Relaxed structures from a DFT study of Ti on Al's site in Al (Fm-3m)

They can include metastable forms and reference structures, such as a clean host or a free molecule. Learned potentials proposed many of the starting structures, and made any amorphous part.

A periodic cell (Al215Ti), relaxed in r2SCAN:
216
Lattice="0 11.9864 11.9864 11.9864 0 11.9864 11.9864 11.9864 0" pbc="T T T"
Ti 0 0 0
Al 1.985 1.985 0
Al 3.994 3.994 0
Al 5.993 5.993 0
Al 7.992 7.992 0
Al 10.001 10.001 0
Al 1.985 0 1.985
Al 0 1.985 1.985
Al 5.992 3.996 1.998
Al 3.996 5.992 1.998
Al 7.99 5.994 1.998
Al 5.994 7.99 1.998
Al 11.986 10.001 1.985
Al 10.001 11.986 1.985
Al 3.994 0 3.994
Al 5.992 1.998 3.996
Al 0 3.994 3.994
Al 3.988 3.988 3.988
Al 7.989 3.997 3.997
Al 1.998 5.992 3.996
Al 5.993 5.993 3.994
Al 9.988 5.994 3.996
Al 3.997 7.989 3.997
Al 7.998 7.998 3.988
Al 11.986 7.992 3.994
Al 5.994 9.988 3.996
Al 9.998 9.998 3.993
Al 13.975 9.998 3.993
Al 7.992 11.986 3.994
Al 11.986 11.986 4.019
Al 9.998 13.975 3.993
Al 13.975 13.975 3.993
Al 5.993 0 5.993
Al 3.996 1.998 5.992
Al 7.99 1.998 5.994
Al 1.998 3.996 5.992
Al 5.993 3.994 5.993
Al 9.988 3.996 5.994
Al 0 5.993 5.993
Al 3.994 5.993 5.993
Al 7.993 5.993 5.993
Al 11.986 5.993 5.993
Al 1.998 7.99 5.994
Al 5.993 7.993 5.993
Al 9.988 7.99 5.992
Al 3.996 9.988 5.994
Al 7.99 9.988 5.992
Al 11.986 9.988 6.006
Al 5.993 11.986 5.993
Al 9.988 11.986 6.006
Al 13.985 11.986 6.006
Al 11.986 13.985 6.006
Al 7.992 0 7.992
Al 5.994 1.998 7.99
Al 3.997 3.997 7.989
Al 7.998 3.988 7.998
Al 11.986 3.994 7.992
Al 1.998 5.994 7.99
Al 5.993 5.993 7.993
Al 9.988 5.992 7.99
Al 0 7.992 7.992
Al 3.988 7.998 7.998
Al 7.989 7.989 7.989
Al 11.986 7.989 7.989
Al 5.992 9.988 7.99
Al 9.987 9.987 7.992
Al 13.986 9.987 7.992
Al 3.994 11.986 7.992
Al 7.989 11.986 7.989
Al 11.986 11.986 8
Al 15.984 11.986 7.989
Al 9.987 13.986 7.992
Al 13.986 13.986 7.992
Al 11.986 15.984 7.989
Al 10.001 0 10.001
Al 11.986 1.985 10.001
Al 5.994 3.996 9.988
Al 9.998 3.993 9.998
Al 13.975 3.993 9.998
Al 3.996 5.994 9.988
Al 7.99 5.992 9.988
Al 11.986 6.006 9.988
Al 5.992 7.99 9.988
Al 9.987 7.992 9.987
Al 13.986 7.992 9.987
Al 0 10.001 10.001
Al 3.993 9.998 9.998
Al 7.992 9.987 9.987
Al 11.986 9.99 9.99
Al 15.981 9.987 9.987
Al 19.98 9.998 9.998
Al 1.985 11.986 10.001
Al 6.006 11.986 9.988
Al 9.99 11.986 9.99
Al 13.983 11.986 9.99
Al 17.967 11.986 9.988
Al 3.993 13.975 9.998
Al 7.992 13.986 9.987
Al 11.986 13.983 9.99
Al 15.981 13.986 9.987
Al 19.98 13.975 9.998
Al 9.987 15.981 9.987
Al 13.986 15.981 9.987
Al 11.986 17.967 9.988
Al 9.998 19.98 9.998
Al 13.975 19.98 9.998
Al 10.001 1.985 11.986
Al 7.992 3.994 11.986
Al 11.986 4.019 11.986
Al 5.993 5.993 11.986
Al 9.988 6.006 11.986
Al 13.985 6.006 11.986
Al 3.994 7.992 11.986
Al 7.989 7.989 11.986
Al 11.986 8 11.986
Al 15.984 7.989 11.986
Al 1.985 10.001 11.986
Al 6.006 9.988 11.986
Al 9.99 9.99 11.986
Al 13.983 9.99 11.986
Al 17.967 9.988 11.986
Al 4.019 11.986 11.986
Al 8 11.986 11.986
Al 11.986 11.986 11.986
Al 15.973 11.986 11.986
Al 19.954 11.986 11.986
Al 6.006 13.985 11.986
Al 9.99 13.983 11.986
Al 13.983 13.983 11.986
Al 17.967 13.985 11.986
Al 7.989 15.984 11.986
Al 11.986 15.973 11.986
Al 15.984 15.984 11.986
Al 9.988 17.967 11.986
Al 13.985 17.967 11.986
Al 11.986 19.954 11.986
Al 9.998 3.993 13.975
Al 13.975 3.993 13.975
Al 11.986 6.006 13.985
Al 9.987 7.992 13.986
Al 13.986 7.992 13.986
Al 3.993 9.998 13.975
Al 7.992 9.987 13.986
Al 11.986 9.99 13.983
Al 15.981 9.987 13.986
Al 19.98 9.998 13.975
Al 6.006 11.986 13.985
Al 9.99 11.986 13.983
Al 13.983 11.986 13.983
Al 17.967 11.986 13.985
Al 3.993 13.975 13.975
Al 7.992 13.986 13.986
Al 11.986 13.983 13.983
Al 15.981 13.986 13.986
Al 19.98 13.975 13.975
Al 9.987 15.981 13.986
Al 13.986 15.981 13.986
Al 17.981 15.983 13.985
Al 11.986 17.967 13.985
Al 15.983 17.981 13.985
Al 19.977 17.979 13.985
Al 9.998 19.98 13.975
Al 13.975 19.98 13.975
Al 17.979 19.977 13.985
Al 11.986 7.989 15.984
Al 9.987 9.987 15.981
Al 13.986 9.987 15.981
Al 7.989 11.986 15.984
Al 11.986 11.986 15.973
Al 15.984 11.986 15.984
Al 9.987 13.986 15.981
Al 13.986 13.986 15.981
Al 17.981 13.985 15.983
Al 11.986 15.984 15.984
Al 15.984 15.984 15.984
Al 19.984 15.975 15.975
Al 13.985 17.981 15.983
Al 17.98 17.98 15.98
Al 21.974 17.979 15.983
Al 15.975 19.984 15.975
Al 19.975 19.975 15.984
Al 17.979 21.974 15.983
Al 11.986 9.988 17.967
Al 9.988 11.986 17.967
Al 13.985 11.986 17.967
Al 11.986 13.985 17.967
Al 15.983 13.985 17.981
Al 19.977 13.985 17.979
Al 13.985 15.983 17.981
Al 17.98 15.98 17.98
Al 21.974 15.983 17.979
Al 15.98 17.98 17.98
Al 19.979 17.98 17.98
Al 13.985 19.977 17.979
Al 17.98 19.979 17.98
Al 21.974 19.977 17.981
Al 15.983 21.974 17.979
Al 19.977 21.974 17.981
Al 9.998 9.998 19.98
Al 13.975 9.998 19.98
Al 11.986 11.986 19.954
Al 9.998 13.975 19.98
Al 13.975 13.975 19.98
Al 17.979 13.985 19.977
Al 15.975 15.975 19.984
Al 19.975 15.984 19.975
Al 13.985 17.979 19.977
Al 17.98 17.98 19.979
Al 21.974 17.981 19.977
Al 15.984 19.975 19.975
Al 19.984 19.984 19.984
Al 17.981 21.974 19.977
Al 17.979 15.983 21.974
Al 15.983 17.979 21.974
Al 19.977 17.981 21.974
Al 17.981 19.977 21.974
